Relaxed structures: V4W3

One point defect at a time was put into V4W3: V vacancy (site 2 of 2); V-on-W antisite (8-fold site); W vacancy (14-fold site). The perfect cell has 35 atoms. Its lattice was held, and the atoms relaxed.

A neutral V vacancy (site 2 of 2) in V4W3 (I4/mmm), 35-atom cell, relaxed in r2SCAN:
{"group": "I4", "cell": {"a": 6.865, "c": 21.303}, "sites": [["V", "2a", 0, 0, 0.1714], ["V", "2a", 0, 0, 0.4588], ["V", "2a", 0, 0, 0.741], ["V", "8c", 0.0899, 0.2975, 0.5293], ["V", "8c", 0.0984, 0.2943, 0.9612], ["V", "8c", 0.1003, 0.301, 0.24], ["V", "8c", 0.1009, 0.3001, 0.6707], ["W", "2a", 0, 0, 0.3124], ["W", "2a", 0, 0, 0.6011], ["W", "2a", 0, 0, 0.887], ["W", "8c", 0.0964, 0.2904, 0.0977], ["W", "8c", 0.1004, 0.3008, 0.8126], ["W", "8c", 0.1014, 0.3003, 0.3885]]}

A neutral V vacancy (site 2 of 2) in V4W3 (I4/mmm), 35-atom cell, relaxed in PBEsol:
{"group": "I4", "cell": {"a": 6.817, "c": 21.206}, "sites": [["V", "2a", 0, 0, 0.1716], ["V", "2a", 0, 0, 0.4591], ["V", "2a", 0, 0, 0.7409], ["V", "8c", 0.091, 0.2977, 0.5291], ["V", "8c", 0.0987, 0.2956, 0.9613], ["V", "8c", 0.1003, 0.3009, 0.2397], ["V", "8c", 0.1009, 0.3004, 0.6708], ["W", "2a", 0, 0, 0.3121], ["W", "2a", 0, 0, 0.601], ["W", "2a", 0, 0, 0.8874], ["W", "8c", 0.0966, 0.291, 0.0979], ["W", "8c", 0.1004, 0.3006, 0.8124], ["W", "8c", 0.1008, 0.3004, 0.3886]]}

A neutral V-on-W antisite (8-fold site) in V4W3 (I4/mmm), 35-atom cell, relaxed in r2SCAN:
{"group": "I4/m", "cell": {"a": 6.865, "c": 21.303}, "sites": [["V", "2a", 0, 0, 0], ["V", "4e", 0, 0, 0.1397], ["V", "4e", 0, 0, 0.4292], ["V", "16i", 0.0991, 0.2989, 0.0705], ["V", "16i", 0.1006, 0.3002, 0.3593], ["W", "4e", 0, 0, 0.2876], ["W", "8h", 0.103, 0.3009, 0.5], ["W", "16i", 0.1001, 0.3001, 0.212]]}

A neutral V-on-W antisite (8-fold site) in V4W3 (I4/mmm), 35-atom cell, relaxed in PBEsol:
{"group": "I4/m", "cell": {"a": 6.817, "c": 21.206}, "sites": [["V", "2a", 0, 0, 0], ["V", "4e", 0, 0, 0.1396], ["V", "4e", 0, 0, 0.429], ["V", "16i", 0.0992, 0.2987, 0.0707], ["V", "16i", 0.1004, 0.3002, 0.3596], ["W", "4e", 0, 0, 0.2879], ["W", "8h", 0.1026, 0.3009, 0.5], ["W", "16i", 0.1001, 0.3, 0.2118]]}

A neutral W vacancy (14-fold site) in V4W3 (I4/mmm), 35-atom cell, relaxed in r2SCAN:
{"group": "I4", "cell": {"a": 6.865, "c": 21.303}, "sites": [["V", "2a", 0, 0, 0.0304], ["V", "2a", 0, 0, 0.1714], ["V", "2a", 0, 0, 0.4592], ["V", "2a", 0, 0, 0.7401], ["V", "8c", 0.0964, 0.2925, 0.9577], ["V", "8c", 0.1001, 0.3012, 0.6717], ["V", "8c", 0.1018, 0.3011, 0.2411], ["V", "8c", 0.1026, 0.3007, 0.5284], ["W", "2a", 0, 0, 0.3117], ["W", "2a", 0, 0, 0.5999], ["W", "8c", 0.0961, 0.2919, 0.8139], ["W", "8c", 0.0982, 0.3, 0.3874], ["W", "8c", 0.1006, 0.3009, 0.0996]]}

A neutral W vacancy (14-fold site) in V4W3 (I4/mmm), 35-atom cell, relaxed in PBEsol:
{"group": "I4", "cell": {"a": 6.817, "c": 21.206}, "sites": [["V", "2a", 0, 0, 0.0297], ["V", "2a", 0, 0, 0.1714], ["V", "2a", 0, 0, 0.4593], ["V", "2a", 0, 0, 0.7399], ["V", "8c", 0.0968, 0.2937, 0.9581], ["V", "8c", 0.1002, 0.301, 0.672], ["V", "8c", 0.1015, 0.3013, 0.241], ["V", "8c", 0.1019, 0.3008, 0.5282], ["W", "2a", 0, 0, 0.3116], ["W", "2a", 0, 0, 0.6], ["W", "8c", 0.0964, 0.2921, 0.8137], ["W", "8c", 0.0984, 0.3003, 0.3877], ["W", "8c", 0.1007, 0.3006, 0.0995]]}
